Relaxed structures from a DFT study of Au on Zn's site in Zn2SnO4 (P4122)

They can include metastable forms and reference structures, such as a clean host or a free molecule. Learned potentials proposed many of the starting structures, and made any amorphous part.

A periodic cell (AuO64Sn16Zn31, charge +2, net moment 3 μB), relaxed in DD-RSH-CAM:
112
Lattice="6.133 6.133 -8.6148 6.133 -6.133 -8.6148 -6.133 6.133 -8.6148" pbc="T T T"
Zn 4.644 6.066 -23.706
O 4.537 3.201 -21.643
O 4.558 6.039 -21.594
Zn 6.066 4.647 -21.521
O 7.724 3.22 -21.427
Zn 4.569 7.678 -20.457
O 2.932 4.541 -19.483
Sn 7.582 3.06 -19.371
O 6.229 4.557 -19.438
O 2.931 1.597 -19.31
O 6.22 1.579 -19.334
O 9.067 1.595 -19.287
O 2.93 7.73 -19.278
Zn 4.572 4.596 -18.308
O 1.583 0.1 -17.264
O 7.712 0.086 -17.282
Sn 3.073 1.446 -17.298
O 1.598 2.912 -17.336
O 7.728 2.934 -17.326
O 1.582 6.223 -17.28
O 1.597 9.064 -17.333
O 4.55 0.097 -17.167
O 10.689 0.093 -17.176
Zn 6.139 1.39 -17.228
Sn 9.193 1.448 -17.242
O 4.557 6.221 -17.178
Zn 0.008 7.53 -17.231
Sn 3.067 7.583 -17.23
O 4.526 2.922 -17.105
Zn 1.547 4.592 -16.173
Zn 1.545 10.702 -16.156
O -0.127 1.547 -15.158
O 3.223 1.555 -15.175
O 9.352 1.59 -15.186
O 3.212 7.725 -15.177
Zn 4.778 -0.031 -15.073
O 6.025 1.586 -15.119
Sn -1.518 3.12 -15.089
Sn 4.725 3.112 -15.075
Zn -1.39 6.149 -15.073
Zn 4.754 6.162 -15.083
O -0.081 7.711 -15.122
Sn -1.445 9.19 -15.082
O 3.202 -1.594 -14.951
O 9.335 -1.596 -14.968
O -0.09 4.525 -15.029
O 3.193 4.51 -14.962
O 6.058 4.585 -15.018
O -0.094 10.692 -15.017
Au 1.554 1.555 -14.005
Zn 7.68 1.555 -13.982
Zn 1.557 7.679 -14.015
O 4.568 -2.952 -13.027
O 4.527 -0.089 -12.968
O -1.596 3.201 -13.046
O 4.513 3.194 -13.036
O -1.584 6.048 -12.978
O 4.586 6.058 -12.981
Sn 3.12 -1.516 -12.91
Zn 6.149 -1.39 -12.922
Sn 9.19 -1.445 -12.914
O 7.711 -0.08 -12.875
Sn -3.072 4.693 -12.907
Sn 3.112 4.724 -12.923
Zn -0.032 4.779 -12.925
Zn 6.163 4.753 -12.913
O 1.587 6.023 -12.88
O 7.726 -2.919 -12.822
O 1.549 -0.12 -12.835
O 1.557 3.215 -12.822
O 7.725 3.211 -12.82
Zn -1.545 7.683 -11.861
Zn 4.592 1.548 -11.826
O 2.916 -1.578 -10.877
O -3.201 4.547 -10.864
O 2.92 4.523 -10.896
Sn 7.582 -3.052 -10.781
O 6.219 -1.574 -10.82
Zn 7.53 0.008 -10.766
Sn 7.583 3.068 -10.768
O 0.099 4.547 -10.833
O 6.222 4.558 -10.818
Zn 1.392 6.138 -10.774
O 6.236 -4.552 -10.737
Zn 1.383 -0.013 -10.67
O 0.099 1.582 -10.729
O 2.913 1.597 -10.659
O 6.223 1.582 -10.718
Sn 1.448 3.07 -10.699
Zn 4.597 -1.535 -9.691
Zn -1.553 4.578 -9.692
Zn 4.596 4.571 -9.69
Zn 6.119 -4.753 -8.712
O 1.597 2.933 -8.685
O 1.581 0.101 -8.644
O 4.559 0.086 -8.56
Zn -0.006 1.399 -8.598
Sn 3.08 1.45 -8.601
O 4.554 -3.215 -8.507
O -1.586 2.933 -8.517
O 4.541 2.933 -8.514
Zn 1.549 -1.534 -7.538
Zn 1.55 4.589 -7.521
O 3.214 1.594 -6.561
O -0.078 1.588 -6.513
Sn -1.441 3.062 -6.473
O 3.181 -1.566 -6.354
O -0.086 4.551 -6.405
Zn 1.557 1.556 -5.383
O 1.588 -0.077 -4.253
Zn -1.533 1.547 -3.23
Zn 1.4 -0.006 -2.17

A periodic cell (AuO64Sn16Zn31, charge +1, net moment 2 μB), relaxed in DD-RSH-CAM:
112
Lattice="6.133 6.133 -8.6148 6.133 -6.133 -8.6148 -6.133 6.133 -8.6148" pbc="T T T"
Zn 4.67 6.078 -23.708
O 4.54 3.196 -21.647
O 4.561 6.034 -21.594
Zn 6.09 4.656 -21.531
O 7.729 3.2 -21.424
Zn 4.581 7.676 -20.459
O 2.935 4.535 -19.487
Sn 7.583 3.071 -19.371
O 6.227 4.563 -19.434
O 2.934 1.594 -19.308
O 6.218 1.595 -19.32
O 9.07 1.61 -19.272
O 2.93 7.724 -19.282
Zn 4.579 4.59 -18.304
O 1.583 0.087 -17.287
O 7.712 0.103 -17.261
Sn 3.076 1.434 -17.285
O 1.601 2.91 -17.336
O 7.73 2.941 -17.325
O 1.581 6.219 -17.283
O 1.596 9.059 -17.335
O 4.559 0.091 -17.178
O 10.685 0.093 -17.178
Zn 6.135 1.397 -17.221
Sn 9.197 1.453 -17.23
O 4.557 6.221 -17.181
Sn 3.067 7.578 -17.234
O 4.525 2.926 -17.106
Zn 1.55 4.586 -16.164
Zn 1.547 10.712 -16.154
O -0.136 1.54 -15.182
O 3.241 1.525 -15.208
O 9.348 1.596 -15.177
O 3.212 7.719 -15.184
Zn 4.764 -0.025 -15.081
O 6.03 1.587 -15.114
Sn -1.492 3.105 -15.083
Sn 4.702 3.096 -15.067
Zn -1.391 6.139 -15.078
Zn 4.74 6.144 -15.078
O -0.086 7.708 -15.129
Sn -1.45 9.186 -15.086
O 9.336 -1.599 -14.969
O -0.09 4.536 -15.033
O 3.189 4.516 -14.959
O 6.048 4.571 -15.021
O -0.096 10.68 -15.026
Au 1.551 1.536 -14.003
Zn 7.68 1.554 -13.987
Zn 1.554 7.688 -14.011
O 4.565 -2.957 -13.03
O 4.535 -0.1 -12.971
O -1.597 3.195 -13.04
O 4.507 3.195 -13.027
O -1.574 6.04 -12.976
O 4.573 6.05 -12.975
Sn 3.108 -1.514 -12.917
Zn 6.144 -1.395 -12.924
Sn 9.195 -1.45 -12.918
O 1.561 -0.172 -12.869
O 7.713 -0.088 -12.876
Sn -3.065 4.685 -12.915
Sn 3.074 4.727 -12.901
Zn 6.142 4.741 -12.916
Zn 0.006 4.779 -12.904
O 1.593 6.094 -12.857
O 7.729 -2.927 -12.823
O 7.724 3.206 -12.819
O 1.541 3.361 -12.746
Zn -1.536 7.676 -11.855
Zn 4.584 1.545 -11.836
Zn 4.589 7.673 -11.842
O 2.924 -1.58 -10.877
O -3.203 4.538 -10.872
Sn 7.585 -3.062 -10.777
O 6.223 -1.582 -10.82
Zn 7.529 0.001 -10.77
Sn 7.583 3.063 -10.768
O 0.081 4.588 -10.774
O 2.942 4.57 -10.846
O 6.226 4.552 -10.821
Zn 1.393 6.151 -10.758
O 6.232 -4.556 -10.733
Zn 1.389 0.002 -10.714
O 0.104 1.591 -10.735
O 2.911 1.606 -10.672
O 6.224 1.576 -10.722
Sn 1.442 3.109 -10.724
Zn 4.592 -1.54 -9.692
Zn -1.558 4.58 -9.683
Zn 4.592 4.581 -9.691
Zn 6.123 -4.758 -8.687
O 1.579 0.099 -8.659
O 1.596 2.935 -8.697
O 4.552 0.09 -8.569
Zn -0.003 1.402 -8.615
Zn 6.136 1.393 -8.618
Sn 3.071 1.454 -8.617
O 4.548 -3.207 -8.507
O -1.59 2.923 -8.515
O 4.541 2.929 -8.516
Zn 1.545 -1.534 -7.537
Zn 1.549 4.591 -7.533
O 3.208 1.59 -6.568
O -0.081 1.576 -6.516
Sn -1.438 3.054 -6.473
O 3.189 -1.574 -6.355
O -0.086 4.548 -6.409
O -2.925 4.521 -6.349
Zn 1.553 1.546 -5.386
O 1.586 -0.089 -4.259
Zn 1.401 -0.009 -2.171

A periodic cell (AuO64Sn16Zn31, net moment 1 μB), relaxed in DD-RSH-CAM:
112
Lattice="6.133 6.133 -8.6148 6.133 -6.133 -8.6148 -6.133 6.133 -8.6148" pbc="T T T"
Zn 4.68 6.14 -23.741
O 6.065 4.601 -23.628
O 4.569 3.218 -21.644
O 4.612 6.061 -21.61
Sn 3.103 4.707 -21.536
Zn 6.149 4.673 -21.497
O 7.748 3.186 -21.418
O 2.961 4.552 -19.498
Sn 7.588 3.046 -19.369
O 6.234 4.538 -19.411
O 2.941 1.595 -19.298
O 6.222 1.572 -19.337
O 9.058 1.569 -19.289
O 2.943 7.736 -19.282
Zn 4.592 4.579 -18.288
O 1.617 2.94 -17.361
O 1.581 0.09 -17.296
O 7.706 0.088 -17.275
O 7.703 2.921 -17.326
O 1.59 6.228 -17.282
O 1.609 9.07 -17.337
O 4.558 0.082 -17.198
O 10.673 0.094 -17.209
Sn 3.074 1.444 -17.247
Zn 6.126 1.388 -17.223
Sn 9.182 1.451 -17.247
O 4.565 6.226 -17.18
Zn 0.015 7.537 -17.234
Sn 3.078 7.582 -17.231
O 4.547 2.929 -17.13
Zn 1.548 4.573 -16.155
Zn 7.651 4.585 -16.158
O -0.175 1.68 -15.347
O 3.259 1.541 -15.219
O 9.327 1.609 -15.199
O 3.218 7.725 -15.183
Zn 4.722 0 -15.07
O 6.048 1.577 -15.119
Sn 4.672 3.054 -15.071
O -0.113 4.588 -15.058
Zn 4.732 6.125 -15.076
Zn -1.377 6.18 -15.063
O -0.067 7.746 -15.127
Sn -1.422 9.227 -15.084
O 9.357 -1.57 -14.974
O 3.198 4.529 -14.977
O 6.03 4.547 -15.028
O 3.213 -1.61 -14.933
Au 1.252 1.204 -14.037
Zn 7.68 1.564 -14.007
Zn 1.569 7.677 -13.998
O -1.601 3.205 -13.071
O 4.588 -2.978 -13.023
O 4.533 3.194 -13.023
O -1.572 6.043 -12.979
O 4.553 6.026 -12.976
Sn 3.153 -1.525 -12.867
Zn 6.186 -1.382 -12.942
O 4.592 -0.12 -12.947
O 7.752 -0.072 -12.879
Zn 0.011 4.72 -12.932
Sn 3.055 4.675 -12.925
Zn 6.13 4.728 -12.928
O 1.583 6.058 -12.88
O 7.761 -2.912 -12.833
O 7.73 3.211 -12.822
O 1.549 3.282 -12.773
O 1.69 -0.186 -12.67
Zn 4.576 1.542 -11.849
Zn -1.534 1.569 -11.849
Zn 4.587 7.645 -11.845
Zn -1.535 7.675 -11.85
O -3.195 4.541 -10.882
O 2.937 4.553 -10.864
Sn 7.611 -3.054 -10.787
O 2.971 -1.659 -10.834
O 6.252 -1.57 -10.828
Zn 7.544 0.01 -10.771
Sn 1.452 3.075 -10.759
Sn 7.589 3.072 -10.774
O 0.084 4.559 -10.796
O 6.233 4.56 -10.824
Zn 1.391 6.126 -10.776
O 6.242 -4.544 -10.747
Zn 1.409 -0.02 -10.68
O 0.098 1.578 -10.711
O 6.234 1.584 -10.724
O 2.945 1.613 -10.644
Zn 4.611 -1.526 -9.695
Zn -1.542 4.587 -9.692
Zn 4.585 4.586 -9.714
Zn 6.112 -4.733 -8.718
O 1.599 2.936 -8.706
O 4.479 -3.166 -8.556
O 1.594 0.102 -8.646
O 4.568 0.113 -8.563
Zn 0.005 1.41 -8.61
Sn 3.083 1.471 -8.606
O -1.586 2.932 -8.509
O 4.558 2.954 -8.507
Zn -4.559 4.592 -7.54
Zn 1.548 4.593 -7.542
O 3.226 1.621 -6.559
Sn 4.619 -2.987 -6.521
O -0.078 1.575 -6.513
Sn -1.434 3.06 -6.465
O 3.163 -1.553 -6.366
O -0.084 4.555 -6.412
Zn 1.56 1.554 -5.388
Sn 3.068 -1.441 -4.311
O 1.582 -0.084 -4.264
Zn 1.416 -0.001 -2.169

A periodic cell (AuO64Sn16Zn31, charge -1), relaxed in DD-RSH-CAM:
112
Lattice="6.133 6.133 -8.6148 6.133 -6.133 -8.6148 -6.133 6.133 -8.6148" pbc="T T T"
Zn 4.705 6.14 -23.721
O 4.548 3.196 -21.645
O 4.553 6.029 -21.592
Sn 3.077 4.682 -21.539
Zn 6.143 4.697 -21.512
O 7.75 3.175 -21.424
O 2.946 4.548 -19.496
Sn 7.589 3.049 -19.379
O 6.22 4.527 -19.409
O 2.944 1.595 -19.291
O 6.23 1.57 -19.343
O 9.062 1.567 -19.284
O 2.95 7.738 -19.288
Zn 4.587 4.584 -18.296
O 1.632 2.947 -17.355
O 1.602 0.091 -17.309
O 7.71 0.091 -17.276
O 7.707 2.922 -17.335
O 1.593 6.228 -17.279
O 1.611 9.078 -17.332
O 4.575 0.083 -17.221
O 10.666 0.082 -17.21
Zn 6.133 1.396 -17.227
Sn 3.095 1.456 -17.229
Sn 9.188 1.45 -17.239
O 4.58 2.953 -17.157
O 4.566 6.238 -17.188
Zn 0.016 7.538 -17.233
Sn 3.076 7.589 -17.238
Zn 7.66 4.577 -16.169
Zn 1.56 4.563 -16.139
O -0.228 1.674 -15.406
O 3.372 1.558 -15.251
O 9.314 1.61 -15.194
O 3.217 7.73 -15.189
Zn 4.731 0.029 -15.067
O 6.097 1.594 -15.125
Sn 4.699 3.061 -15.085
O -0.113 4.59 -15.064
Zn 4.731 6.128 -15.083
Zn -1.383 6.166 -15.071
O -0.079 7.728 -15.131
Sn -1.446 9.205 -15.081
O 9.334 -1.592 -14.975
O 3.222 4.554 -14.979
O 6.047 4.563 -15.031
O -0.099 10.681 -15.03
O 3.21 -1.611 -14.93
Au 1.04 1.036 -14
Zn 7.694 1.557 -13.998
Zn 1.563 7.688 -14.005
O -1.607 3.206 -13.076
O 4.588 -2.971 -13.023
O 4.56 3.217 -13.025
O -1.566 6.038 -12.977
O 4.568 6.041 -12.974
Sn 3.144 -1.515 -12.865
Zn 6.17 -1.387 -12.933
O 4.593 -0.118 -12.94
O 7.733 -0.085 -12.874
Sn -3.058 4.687 -12.924
Zn 0.034 4.727 -12.938
Sn 3.067 4.694 -12.919
Zn 6.134 4.726 -12.922
O 1.6 6.092 -12.879
O 7.742 -2.929 -12.824
O 7.735 3.212 -12.816
O 1.563 3.368 -12.753
O 1.675 -0.238 -12.6
Zn -1.499 1.559 -11.883
Zn 4.569 1.555 -11.867
Zn -1.532 7.671 -11.843
Zn 4.582 7.655 -11.838
O -3.189 4.54 -10.882
Sn 7.61 -3.057 -10.771
O 2.985 -1.682 -10.829
O 6.252 -1.574 -10.82
Zn 7.545 0.011 -10.771
Sn 1.461 3.089 -10.776
Sn 7.595 3.071 -10.768
O 0.088 4.57 -10.784
O 2.958 4.574 -10.848
O 6.243 4.562 -10.816
Zn 1.402 6.127 -10.777
O 6.242 -4.546 -10.74
Zn 1.379 -0.02 -10.671
O 0.095 1.596 -10.697
O 6.234 1.587 -10.725
O 2.952 1.627 -10.65
Zn 4.61 -1.529 -9.694
Zn -1.537 4.591 -9.694
Zn 4.589 4.582 -9.707
Zn 6.119 -4.758 -8.719
O 1.591 0.104 -8.65
O 1.6 2.939 -8.714
O 4.457 -3.153 -8.561
O 4.564 0.113 -8.569
Zn 0.003 1.431 -8.614
Sn 3.08 1.471 -8.619
O -1.588 2.938 -8.507
O 4.553 2.94 -8.509
Zn -4.569 4.629 -7.511
Zn 1.543 4.596 -7.548
O 3.209 1.603 -6.566
Sn 4.624 -2.995 -6.525
O -0.082 1.583 -6.516
Sn -1.441 3.071 -6.465
O 3.167 -1.55 -6.367
O -0.09 4.563 -6.413
Zn 1.55 1.545 -5.387
O 1.589 -0.087 -4.26
Zn 1.435 -0.002 -2.162

A periodic cell (AuO64Sn16Zn31, charge +3, net moment 4 μB), relaxed in DD-RSH-CAM:
112
Lattice="6.133 6.133 -8.6148 6.133 -6.133 -8.6148 -6.133 6.133 -8.6148" pbc="T T T"
Zn 4.645 6.062 -23.712
O 4.541 3.193 -21.64
O 4.556 6.029 -21.593
Zn 6.072 4.64 -21.517
O 7.725 3.212 -21.428
Zn 4.581 7.665 -20.466
O 2.898 4.596 -19.466
Sn 7.582 3.059 -19.373
O 6.221 4.552 -19.434
O 2.93 1.615 -19.309
O 6.221 1.578 -19.332
O 9.069 1.595 -19.287
O 2.891 7.68 -19.264
Zn 4.573 4.594 -18.308
O 1.586 0.09 -17.272
O 7.72 0.088 -17.283
Sn 3.079 1.435 -17.302
O 1.595 2.896 -17.324
O 7.728 2.931 -17.328
O 1.58 9.022 -17.337
O 4.56 0.099 -17.167
O 10.69 0.095 -17.176
Zn 6.147 1.393 -17.23
Sn 9.198 1.453 -17.244
O 1.607 6.14 -17.153
O 4.53 6.237 -17.186
Sn 3.128 7.663 -17.241
O 4.514 2.929 -17.103
Zn 1.547 10.712 -16.142
Zn 1.546 4.396 -16.034
O -0.127 1.548 -15.155
O 3.224 1.562 -15.181
O 9.35 1.582 -15.188
O -0.057 7.702 -15.182
O 3.211 7.736 -15.203
Zn 4.783 -0.029 -15.076
O 6.028 1.584 -15.126
Sn 4.735 3.108 -15.071
Zn -1.387 6.145 -15.086
Zn 4.75 6.161 -15.08
Sn -1.445 9.185 -15.074
O 3.206 -1.598 -14.951
O 9.342 -1.605 -14.97
O -0.101 4.512 -15.006
O 6.055 4.591 -15.023
O -0.093 10.681 -15.017
O 3.199 4.497 -14.947
Au 1.554 1.538 -13.993
Zn 7.683 1.569 -14.014
Zn 1.559 7.681 -14.013
O 4.576 -2.951 -13.021
O 4.53 -0.095 -12.969
O -1.603 3.192 -13.037
O 4.519 3.195 -13.028
O -1.58 6.051 -12.984
O 4.585 6.064 -12.983
Sn 3.118 -1.52 -12.905
Sn 9.197 -1.457 -12.922
Zn 6.144 -1.406 -12.939
O 7.712 -0.085 -12.93
Sn -3.066 4.693 -12.916
Sn 3.116 4.726 -12.91
Zn -0.031 4.782 -12.911
Zn 6.159 4.762 -12.922
O 1.589 6.026 -12.887
O 7.729 -2.915 -12.811
O 1.55 -0.131 -12.829
O 1.563 3.214 -12.813
O 7.726 3.209 -12.821
Zn -1.541 7.678 -11.854
Zn 4.566 1.545 -11.839
O 2.92 -1.58 -10.873
Zn 7.498 0.053 -10.932
O -3.195 4.532 -10.867
O 2.918 4.521 -10.888
Sn 7.582 -3.039 -10.769
O 6.239 -1.538 -10.806
Sn 7.582 3.083 -10.782
O 0.102 4.554 -10.838
O 6.222 4.561 -10.816
Zn 1.398 6.143 -10.773
O 6.235 -4.537 -10.732
Zn 1.379 -0.022 -10.67
O 0.09 1.578 -10.718
O 2.907 1.594 -10.656
O 6.224 1.585 -10.716
Sn 1.439 3.068 -10.695
Zn 4.597 -1.528 -9.686
Zn -1.536 4.611 -9.705
Zn 4.584 4.592 -9.697
Zn 6.115 -4.761 -8.709
Zn 6.041 1.535 -8.678
O 1.591 2.927 -8.681
O 1.579 0.091 -8.642
O 4.574 0.115 -8.574
Zn 0.014 1.395 -8.587
Sn 3.06 1.448 -8.597
O 4.556 -3.208 -8.503
O 4.526 2.948 -8.516
O -1.562 2.971 -8.516
Zn 1.548 -1.546 -7.538
Zn 1.558 4.595 -7.528
O 3.222 1.587 -6.559
Sn 4.603 -3.026 -6.467
O -0.08 1.588 -6.515
Sn -1.428 3.072 -6.457
O 3.185 -1.562 -6.357
O -0.077 4.554 -6.405
Zn 1.559 1.554 -5.377
O 1.591 -0.079 -4.247
Zn -1.536 1.548 -3.224
Zn 1.397 0.007 -2.173
